Relaxed structures from a DFT study of an adlayer of N(CH3)2 on Mo(321)

They can include metastable forms and reference structures, such as a clean host or a free molecule. Learned potentials proposed many of the starting structures, and made any amorphous part.

A slab (C16H48Mo66N8), relaxed in rev-vdW-DF2 with the first 30 atoms held:
138
Lattice="9.9571 0 0 -1.9914 11.1768 0 0 0 25" pbc="T T F"
Mo 0 0 6
Mo 7.966 1.863 6
Mo 5.974 3.726 6
Mo 3.983 5.588 6
Mo 1.991 7.451 6
Mo 0 9.314 6
Mo 2.987 0.532 6.841
Mo 0.996 2.395 6.841
Mo 8.961 4.258 6.841
Mo 6.97 6.121 6.841
Mo 4.978 7.983 6.841
Mo 2.987 9.846 6.841
Mo 5.974 1.065 7.683
Mo 3.983 2.927 7.683
Mo 1.991 4.79 7.683
Mo 0 6.653 7.683
Mo 7.966 8.516 7.683
Mo 5.974 10.379 7.683
Mo 8.961 1.597 8.525
Mo 6.97 3.46 8.525
Mo 4.978 5.322 8.525
Mo 2.987 7.185 8.525
Mo 0.996 9.048 8.525
Mo -0.996 10.911 8.525
Mo 3.983 0.266 9.366
Mo 1.991 2.129 9.366
Mo 0 3.992 9.366
Mo 7.966 5.854 9.366
Mo 5.974 7.717 9.366
Mo 3.983 9.58 9.366
Mo 6.97 0.802 10.245
Mo 4.985 2.655 10.222
Mo 3.014 4.521 10.244
Mo 1.013 6.393 10.223
Mo -0.967 8.255 10.183
Mo 6.985 10.121 10.208
Mo 0.032 1.339 11.02
Mo 4.03 6.875 11.049
Mo 2.034 8.761 11.049
Mo 7.977 3.192 11.051
Mo 6.007 5.013 11.077
Mo 0.048 10.618 11.05
Mo 4.984 0.017 11.913
Mo 3.001 1.871 11.894
Mo 0.996 3.765 11.888
Mo -0.992 5.64 11.862
Mo 6.987 7.456 11.85
Mo 4.981 9.305 11.908
Mo 7.912 9.845 12.632
Mo 7.959 0.477 12.742
Mo 0.044 7.96 12.748
Mo 3.922 4.168 12.804
Mo 1.974 6.031 12.799
Mo 5.953 2.325 12.867
Mo 1.014 1.149 13.395
Mo 9.038 3.004 13.377
Mo 3.077 8.571 13.413
Mo 7 4.841 13.501
Mo 5.103 6.607 13.53
Mo 0.969 10.408 13.495
Mo 8.086 7.363 14.278
Mo 5.907 8.941 14.357
Mo 3.842 1.376 14.526
Mo 1.891 3.401 14.518
Mo 0.011 5.328 14.474
Mo 4.003 10.827 14.525
N 6.447 3.223 14.809
N -0.081 8.775 14.871
H -1.571 10.241 14.974
H 2.957 7.145 15.088
H 8.446 2.399 15.213
H 4.722 4.355 15.293
H 9.069 0.4 15.468
H 7.076 1.36 15.545
C -1.185 9.387 15.549
H 1.159 0.587 15.569
C 7.38 2.416 15.563
H 1.813 8.583 15.581
C 5.367 3.568 15.717
H 6.819 5.4 15.721
H 0.888 7.084 15.702
N 4.984 7.301 15.677
H 3.502 8.813 15.654
H 8.264 4.362 15.773
C 3.615 7.707 15.813
C 0.846 8.176 15.815
H 7.826 8.713 15.757
H 4.751 2.682 15.94
N 5.583 10.234 16.114
H 1.242 10.359 16.143
N 2.528 2.069 16.161
N 1.043 4.491 16.224
H 2.93 5.43 16.189
N 8.633 6.374 16.166
N 4.924 0.407 16.313
C 7.773 5.218 16.253
C 6.682 11.15 16.399
C 1.404 1.186 16.459
H 7.447 2.743 16.617
H -0.901 9.693 16.568
H 5.756 3.893 16.699
H 0.51 1.732 16.778
H 3.174 7.522 16.806
H -0.575 3.287 16.912
C 2.085 5.291 16.875
H 0.617 8.431 16.855
C 1.991 10.624 16.891
H 5.224 5.658 17.039
C 5.421 6.736 16.962
H 7.473 10.634 16.964
H 8.376 0.801 17.074
H 6.48 6.925 17.133
H 1.715 6.281 17.183
H 1.645 0.464 17.263
C 0.174 3.982 17.294
H 7.519 4.92 17.289
H 2.493 9.711 17.258
H 6.716 0.862 17.407
H 3.76 3.298 17.427
C 5.307 9.654 17.44
C 5.643 0.997 17.476
C 3.022 2.496 17.479
C -1.109 6.952 17.51
H 4.362 9.113 17.486
H 5.469 2.067 17.614
H -1.375 8.018 17.575
H 6.127 8.972 17.729
H -0.34 4.803 17.806
H 2.453 4.813 17.795
H 4.877 7.197 17.801
H 1.457 11.039 17.762
H -0.072 6.857 17.867
H 3.466 1.651 18.017
H 2.208 2.84 18.125
H 0.734 3.46 18.082
H 5.276 10.429 18.223
H 8.217 6.436 18.252
H 5.324 0.503 18.408

A slab (C16H48Mo66N8), relaxed in rev-vdW-DF2 with the first 30 atoms held:
138
Lattice="9.9571 0 0 -1.9914 11.1768 0 0 0 25" pbc="T T F"
Mo 0 0 6
Mo 7.966 1.863 6
Mo 5.974 3.726 6
Mo 3.983 5.588 6
Mo 1.991 7.451 6
Mo 0 9.314 6
Mo 2.987 0.532 6.841
Mo 0.996 2.395 6.841
Mo 8.961 4.258 6.841
Mo 6.97 6.121 6.841
Mo 4.978 7.983 6.841
Mo 2.987 9.846 6.841
Mo 5.974 1.065 7.683
Mo 3.983 2.927 7.683
Mo 1.991 4.79 7.683
Mo 0 6.653 7.683
Mo 7.966 8.516 7.683
Mo 5.974 10.379 7.683
Mo 8.961 1.597 8.525
Mo 6.97 3.46 8.525
Mo 4.978 5.322 8.525
Mo 2.987 7.185 8.525
Mo 0.996 9.048 8.525
Mo -0.996 10.911 8.525
Mo 3.983 0.266 9.366
Mo 1.991 2.129 9.366
Mo 0 3.992 9.366
Mo 7.966 5.854 9.366
Mo 5.974 7.717 9.366
Mo 3.983 9.58 9.366
Mo 6.989 0.793 10.2
Mo 4.993 2.686 10.222
Mo 3.011 4.516 10.2
Mo 1.002 6.406 10.234
Mo -0.979 8.238 10.212
Mo 6.978 10.122 10.227
Mo 0.023 1.326 11.037
Mo 2.017 8.763 11.037
Mo 0.028 10.591 11.025
Mo 8.011 3.155 11.054
Mo 6.012 5.06 11.074
Mo 4.046 6.871 11.061
Mo 4.985 0.03 11.843
Mo 3.011 1.863 11.839
Mo 1.009 3.746 11.899
Mo -0.998 5.612 11.921
Mo 6.997 7.483 11.943
Mo 4.988 9.322 11.866
Mo 5.929 2.33 12.723
Mo 1.975 6.053 12.681
Mo 7.952 9.75 12.738
Mo 7.969 0.472 12.829
Mo 3.961 4.194 12.842
Mo -0.003 7.899 12.905
Mo 3.037 8.558 13.332
Mo 1.063 1.114 13.358
Mo 7.049 4.827 13.41
Mo 1.039 10.473 13.414
Mo 8.966 2.957 13.517
Mo 5.036 6.693 13.562
Mo 1.964 3.361 14.312
Mo 3.969 10.88 14.303
Mo 3.951 1.456 14.532
Mo -0.081 5.106 14.515
Mo 5.921 8.944 14.534
Mo 8.007 7.203 14.581
N 8.488 1.337 14.886
N 4.485 5.062 14.857
N -0.053 8.126 15.13
H 3.913 7.14 15.153
H 1.94 7.563 15.156
H -0.774 10.085 15.241
H 0.579 0.782 15.302
H 2.628 5.882 15.316
H 1.071 9.957 15.337
H 6.903 2.553 15.396
H 5.447 3.305 15.434
H 7.319 10.62 15.394
C 3.686 6.063 15.512
C 9.469 0.525 15.569
H 7.05 4.441 15.616
C 0.058 9.478 15.595
C 7.41 1.679 15.794
C 1.035 7.435 15.765
H 2.762 8.94 15.758
H 6.633 0.888 15.933
C 4.782 4.064 15.858
H 0.878 6.352 15.876
H -0.269 2.633 16.101
H 3.846 3.549 16.127
N 1.195 4.108 16.242
N 8.597 5.743 16.215
N 4.597 9.836 16.179
H 5.882 6.445 16.335
N 7.038 8.198 16.284
C 7.646 4.686 16.507
N 3.855 1.276 16.623
H 3.909 6.131 16.585
C 3.348 9.237 16.627
H 1.947 0.372 16.741
H 9.477 0.721 16.658
H 0.127 9.521 16.691
H 7.785 1.875 16.817
C 0.437 3.006 16.838
H 8.145 3.771 16.835
H 5.202 4.493 16.782
H 1.238 7.818 16.786
C 6.134 7.278 16.99
H 8.029 9.951 17.055
H 1.098 2.2 17.174
H 5.661 2.251 17.249
H 2.743 9.971 17.189
H 6.953 4.967 17.318
H 2.113 5.762 17.309
H 5.208 7.78 17.298
H 3.485 8.354 17.29
C 7.769 8.932 17.34
H 6.141 10.819 17.3
C 2.795 0.63 17.376
C 1.923 4.69 17.397
C 5.153 10.385 17.423
C 4.732 1.835 17.644
H 2.885 4.186 17.576
C -0.864 6.07 17.566
H -0.088 6.832 17.595
H -1.257 8.419 17.602
H -0.131 3.328 17.732
H 4.488 11.153 17.846
H 6.589 6.88 17.911
H 1.156 10.886 17.892
H -0.468 5.167 18.051
H 2.429 1.293 18.188
H 4.217 2.637 18.217
H 8.272 6.412 18.214
H 5.223 9.591 18.188
H 1.337 4.556 18.321
H 7.17 8.993 18.26
H 4.999 1.065 18.396

A slab (C18H54Mo66N9), relaxed in rev-vdW-DF2 with the first 30 atoms held:
147
Lattice="9.9571 0 0 -1.9914 11.1768 0 0 0 25" pbc="T T F"
Mo 0 0 6
Mo 7.966 1.863 6
Mo 5.974 3.726 6
Mo 3.983 5.588 6
Mo 1.991 7.451 6
Mo 0 9.314 6
Mo 2.987 0.532 6.841
Mo 0.996 2.395 6.841
Mo 8.961 4.258 6.841
Mo 6.97 6.121 6.841
Mo 4.978 7.983 6.841
Mo 2.987 9.846 6.841
Mo 5.974 1.065 7.683
Mo 3.983 2.927 7.683
Mo 1.991 4.79 7.683
Mo 0 6.653 7.683
Mo 7.966 8.516 7.683
Mo 5.974 10.379 7.683
Mo 8.961 1.597 8.525
Mo 6.97 3.46 8.525
Mo 4.978 5.322 8.525
Mo 2.987 7.185 8.525
Mo 0.996 9.048 8.525
Mo -0.996 10.911 8.525
Mo 3.983 0.266 9.366
Mo 1.991 2.129 9.366
Mo 0 3.992 9.366
Mo 7.966 5.854 9.366
Mo 5.974 7.717 9.366
Mo 3.983 9.58 9.366
Mo 6.994 0.792 10.193
Mo 4.985 2.677 10.218
Mo 2.997 4.523 10.192
Mo 0.998 6.409 10.241
Mo -0.97 8.234 10.212
Mo 6.983 10.122 10.233
Mo 8.008 3.153 11.017
Mo 6.001 5.041 11.032
Mo 4.011 6.886 11.011
Mo 0.036 10.599 11.031
Mo 0.03 1.321 11.055
Mo 2.01 8.774 11.051
Mo 5.018 0.028 11.894
Mo 2.977 1.892 11.898
Mo 1.028 3.779 11.919
Mo 8.957 5.607 11.931
Mo 7.009 7.453 11.903
Mo 4.975 9.335 11.887
Mo 5.971 2.3 12.703
Mo 1.975 6.069 12.742
Mo 7.966 9.746 12.707
Mo 7.977 0.448 12.831
Mo 3.96 4.187 12.804
Mo -0.02 7.858 12.933
Mo 1.05 1.153 13.369
Mo 6.981 4.814 13.375
Mo 5.006 6.716 13.393
Mo 3.028 8.587 13.381
Mo 1.056 10.462 13.43
Mo 9.028 3.028 13.458
Mo 3.976 1.42 14.536
Mo 5.904 8.822 14.5
Mo 4.006 10.94 14.528
Mo 2.025 3.51 14.582
Mo 7.894 7.107 14.608
Mo -0.094 5.099 14.694
H -0.941 10.05 14.915
N 7.931 0.635 15.027
H 7.314 2.626 14.958
N 3.97 4.393 14.963
N -0.231 8.107 15.117
H 0.014 0.366 15.183
H 9.194 2.326 15.206
H 5.479 2.912 15.228
H 6.001 4.673 15.181
H 2.853 6.11 15.232
H 4.685 6.4 15.264
H 0.9 9.88 15.264
C 8.089 1.992 15.413
H 1.709 7.426 15.406
H 3.369 7.93 15.414
C -0.17 9.484 15.446
C 5.205 3.939 15.521
C 3.819 5.697 15.512
H 7.074 10.106 15.626
C 9.042 0.021 15.678
C 0.762 7.47 15.938
H 1.829 0.312 15.953
H 7.322 3.941 16.102
N 4.566 9.487 16.123
N 2.746 2.165 16.18
H 0.468 6.456 16.199
C 3.376 8.669 16.239
H 2.454 9.241 16.195
N 6.99 8.079 16.348
N 5.121 0.67 16.375
H 0.736 1.567 16.449
H 8.113 2.134 16.499
N 1.203 4.503 16.493
N 8.491 5.608 16.534
H 6.17 6.154 16.49
H -0.24 9.685 16.527
C 1.739 1.186 16.586
H 5.231 4.049 16.614
H 3.959 5.684 16.607
H 9.114 0.34 16.74
H 1.399 10.664 16.749
H -0.203 2.944 16.835
H 5.025 7.419 16.848
H 0.899 8.002 16.901
H 6.216 2.421 17.004
C 7.643 4.504 16.959
C 6.061 7.123 16.967
H 2.288 6.298 17.108
H 3.417 3.868 17.233
H 3.337 8.077 17.181
H 7.042 0.903 17.311
C 6.061 1.378 17.279
H 7.785 9.881 17.268
C 2.215 11.13 17.284
C 3.363 2.796 17.355
C 0.484 3.581 17.378
C 7.736 8.802 17.406
H 4.371 2.449 17.532
H 6.762 4.841 17.535
C 1.79 5.427 17.514
H -1.188 8.468 17.479
C 5.018 9.792 17.488
H 5.938 10.366 17.508
H 1.828 0.869 17.64
H 8.15 3.812 17.649
C 8.786 6.2 17.854
H -0.419 6.982 17.858
H 2.685 10.345 17.89
H 3.774 0.649 18.012
H 1.153 2.949 17.968
H 6.223 6.997 18.048
H -0.089 4.125 18.128
H 5.184 8.866 18.054
H 4.29 10.351 18.073
H 2.506 4.913 18.172
H 1.014 5.79 18.191
H 5.692 1.371 18.32
H 2.804 2.595 18.28
H 7.879 6.608 18.308
H 7.278 8.639 18.392
H -0.851 5.438 18.584

A slab (C18H54Mo66N9), relaxed in rev-vdW-DF2 with the first 30 atoms held:
147
Lattice="9.9571 0 0 -1.9914 11.1768 0 0 0 25" pbc="T T F"
Mo 0 0 6
Mo 7.966 1.863 6
Mo 5.974 3.726 6
Mo 3.983 5.588 6
Mo 1.991 7.451 6
Mo 0 9.314 6
Mo 2.987 0.532 6.841
Mo 0.996 2.395 6.841
Mo 8.961 4.258 6.841
Mo 6.97 6.121 6.841
Mo 4.978 7.983 6.841
Mo 2.987 9.846 6.841
Mo 5.974 1.065 7.683
Mo 3.983 2.927 7.683
Mo 1.991 4.79 7.683
Mo 0 6.653 7.683
Mo 7.966 8.516 7.683
Mo 5.974 10.379 7.683
Mo 8.961 1.597 8.525
Mo 6.97 3.46 8.525
Mo 4.978 5.322 8.525
Mo 2.987 7.185 8.525
Mo 0.996 9.048 8.525
Mo -0.996 10.911 8.525
Mo 3.983 0.266 9.366
Mo 1.991 2.129 9.366
Mo 0 3.992 9.366
Mo 7.966 5.854 9.366
Mo 5.974 7.717 9.366
Mo 3.983 9.58 9.366
Mo 6.995 0.783 10.212
Mo 4.992 2.671 10.233
Mo 3.011 4.518 10.192
Mo 1.002 6.402 10.218
Mo -0.986 8.249 10.192
Mo 6.972 10.134 10.241
Mo 8.002 3.148 11.031
Mo 4.025 6.878 11.017
Mo 2.018 8.767 11.032
Mo 0.027 10.612 11.011
Mo 0.018 1.322 11.052
Mo 6.004 5.046 11.055
Mo 5.017 0.002 11.903
Mo 2.983 1.884 11.887
Mo 1.034 3.753 11.894
Mo 8.951 5.617 11.898
Mo 7.002 7.503 11.919
Mo 4.974 9.333 11.931
Mo 5.974 2.294 12.708
Mo 1.987 6.026 12.703
Mo 7.948 9.794 12.742
Mo 3.993 4.173 12.83
Mo -0.023 7.912 12.805
Mo 7.945 0.407 12.932
Mo 1.036 1.135 13.381
Mo 9.021 3.01 13.43
Mo 7.023 4.877 13.37
Mo 2.998 8.54 13.375
Mo 1.022 10.442 13.393
Mo 5.045 6.753 13.457
Mo 3.912 1.372 14.5
Mo 2.014 3.489 14.528
Mo -0.009 5.145 14.537
Mo 7.997 7.234 14.584
Mo 3.911 10.832 14.608
Mo 5.88 8.824 14.692
H 7.019 2.596 14.921
N 3.947 4.361 15.026
H 3.327 6.35 14.956
N -0.016 8.117 14.965
N 7.735 0.654 15.117
H 5.986 4.095 15.184
H 5.207 6.054 15.206
H 1.493 6.637 15.232
H 2.013 8.397 15.181
H -1.132 9.835 15.232
H 8.862 2.43 15.264
H 0.701 10.123 15.264
H 1.382 0.477 15.416
C 7.794 2.031 15.448
C 4.103 5.719 15.412
H 7.688 11.158 15.399
C 1.219 7.664 15.523
C -0.166 9.421 15.513
H 5.082 2.657 15.625
C 5.057 3.748 15.678
C 8.733 0.019 15.934
H 7.799 4.035 15.952
N 2.575 2.037 16.124
H 3.338 7.67 16.092
C 1.385 1.218 16.239
H 0.464 1.789 16.19
N 8.717 5.888 16.181
H 6.453 10.179 16.192
N 4.997 0.628 16.349
N 1.138 4.396 16.375
H 7.727 2.229 16.53
H 6.708 5.288 16.458
H 4.125 5.861 16.498
N 7.173 8.226 16.497
N 4.507 9.338 16.523
H 2.183 9.881 16.488
C 7.712 4.907 16.588
H 1.246 7.776 16.616
H -0.026 9.409 16.608
H 9.364 3.213 16.747
H 5.127 4.066 16.74
H 5.77 6.665 16.839
H 1.041 11.147 16.849
H 8.869 0.548 16.898
C 3.661 8.233 16.949
H 2.232 6.147 17.006
C 2.076 10.849 16.967
H -1.697 10.02 17.111
H 1.343 0.629 17.184
H -0.571 7.591 17.235
H 5.789 2.432 17.27
C 0.224 3.678 17.282
H 3.058 4.629 17.312
C 2.077 5.104 17.28
C 5.741 1.353 17.408
C -0.622 6.518 17.357
C 6.457 7.303 17.382
H 6.774 1.021 17.483
C 3.026 2.342 17.489
H 3.945 2.917 17.51
H 0.387 6.175 17.529
H 2.781 8.569 17.527
C 7.763 9.15 17.517
H 7.806 4.587 17.642
H 4.17 7.542 17.637
C 4.805 9.93 17.842
H 5.557 10.711 17.845
H 0.692 2.891 17.887
H -0.209 4.372 18.013
H 7.128 6.671 17.971
H 2.238 10.721 18.048
H 3.192 1.416 18.055
H 2.297 2.9 18.074
H 5.884 7.845 18.134
H -1.479 8.636 18.175
H 6.988 9.514 18.195
H 1.708 5.095 18.321
H 8.778 6.314 18.282
H 3.898 10.337 18.297
H 5.282 1.19 18.393
H 5.126 9.167 18.57

A slab (C18H54Mo66N9), relaxed in rev-vdW-DF2 with the first 30 atoms held:
147
Lattice="9.9571 0 0 -1.9914 11.1768 0 0 0 25" pbc="T T F"
Mo 0 0 6
Mo 7.966 1.863 6
Mo 5.974 3.726 6
Mo 3.983 5.588 6
Mo 1.991 7.451 6
Mo 0 9.314 6
Mo 2.987 0.532 6.841
Mo 0.996 2.395 6.841
Mo 8.961 4.258 6.841
Mo 6.97 6.121 6.841
Mo 4.978 7.983 6.841
Mo 2.987 9.846 6.841
Mo 5.974 1.065 7.683
Mo 3.983 2.927 7.683
Mo 1.991 4.79 7.683
Mo 0 6.653 7.683
Mo 7.966 8.516 7.683
Mo 5.974 10.379 7.683
Mo 8.961 1.597 8.525
Mo 6.97 3.46 8.525
Mo 4.978 5.322 8.525
Mo 2.987 7.185 8.525
Mo 0.996 9.048 8.525
Mo -0.996 10.911 8.525
Mo 3.983 0.266 9.366
Mo 1.991 2.129 9.366
Mo 0 3.992 9.366
Mo 7.966 5.854 9.366
Mo 5.974 7.717 9.366
Mo 3.983 9.58 9.366
Mo 6.984 0.791 10.199
Mo 4.989 2.673 10.229
Mo 3.001 4.517 10.199
Mo 1.006 6.398 10.229
Mo -0.982 8.242 10.199
Mo 6.98 10.124 10.229
Mo 0.029 1.33 11.04
Mo 8.003 3.151 11.046
Mo 6.003 5.055 11.04
Mo 4.02 6.877 11.046
Mo 2.021 8.781 11.04
Mo 0.037 10.602 11.046
Mo 5.004 0.02 11.905
Mo 2.998 1.862 11.875
Mo 1.021 3.746 11.905
Mo -0.985 5.587 11.874
Mo 6.995 7.472 11.905
Mo 4.989 9.313 11.875
Mo 5.957 2.292 12.716
Mo 1.975 6.018 12.717
Mo 7.949 9.743 12.716
Mo 7.914 0.418 12.824
Mo 3.931 4.144 12.823
Mo -0.052 7.87 12.824
Mo 1.059 1.119 13.368
Mo 7.033 4.844 13.367
Mo 3.05 8.569 13.367
Mo 8.987 2.997 13.483
Mo 5.005 6.722 13.483
Mo 1.022 10.447 13.484
Mo 3.915 1.467 14.555
Mo 2.006 3.382 14.552
Mo -0.068 5.193 14.555
Mo 7.981 7.107 14.552
Mo 5.906 8.918 14.554
Mo 3.997 10.833 14.552
N 8.689 1.216 14.671
N 4.705 4.941 14.672
N 0.721 8.667 14.673
H 5.505 3.1 15.22
H 8.247 3.286 15.229
H 1.521 6.825 15.219
H 4.264 7.011 15.229
H 7.495 10.551 15.221
H 0.283 10.737 15.231
H 0.76 0.742 15.29
H 6.913 2.06 15.347
H 6.733 4.468 15.29
H 2.93 5.786 15.349
H 2.749 8.194 15.29
C 9.636 0.45 15.421
C 5.652 4.176 15.421
C 1.668 7.901 15.421
H -1.053 9.514 15.351
C 7.991 2.164 15.471
C 4.008 5.89 15.472
C 0.025 9.616 15.474
N 5.269 0.89 16.341
N 2.624 2.069 16.323
N 1.286 4.616 16.341
N 8.598 5.794 16.324
N 7.26 8.341 16.34
N 4.614 9.519 16.323
H 9.504 0.653 16.489
H 8.313 2.105 16.518
H -0.027 2.982 16.515
H 5.521 4.377 16.489
H 4.331 5.831 16.519
H 5.951 6.704 16.511
H 1.538 8.102 16.489
H 0.349 9.557 16.52
H 1.966 10.432 16.515
H 3.926 3.672 16.77
H -0.057 7.397 16.77
H 5.919 11.119 16.77
H 1.85 0.125 16.922
H 7.826 3.849 16.921
H 3.838 7.575 16.919
C 6.446 7.436 17.148
C 1.828 1.172 17.21
H 5.948 2.787 17.176
C 0.472 3.713 17.151
C 7.803 4.896 17.21
H 1.963 6.513 17.178
C 3.818 8.621 17.21
H 7.935 10.238 17.179
C 2.463 11.164 17.151
H 0.785 1.463 17.302
C 3.355 2.9 17.276
H 6.76 5.185 17.302
C -0.629 6.625 17.277
H 2.775 8.913 17.304
C 5.345 10.348 17.276
C 5.984 1.717 17.365
C 2.001 5.443 17.366
C 7.973 9.168 17.366
H 7.032 1.455 17.499
H 3.048 5.182 17.499
H -0.936 8.908 17.5
H 3.716 0.523 17.736
H -0.265 4.25 17.738
H 5.706 7.97 17.733
H 4.027 2.306 17.89
H 1.063 3.183 17.9
H 0.044 6.031 17.891
H 7.036 6.908 17.899
H 6.015 9.753 17.892
H 3.053 10.635 17.901
H 2.695 3.38 18.002
H 8.669 7.105 18.003
H 4.686 10.832 18.001
H 2.21 1.213 18.245
H 8.185 4.937 18.245
H 4.201 8.66 18.244
H 5.536 1.558 18.359
H 1.552 5.282 18.36
H 7.524 9.006 18.359
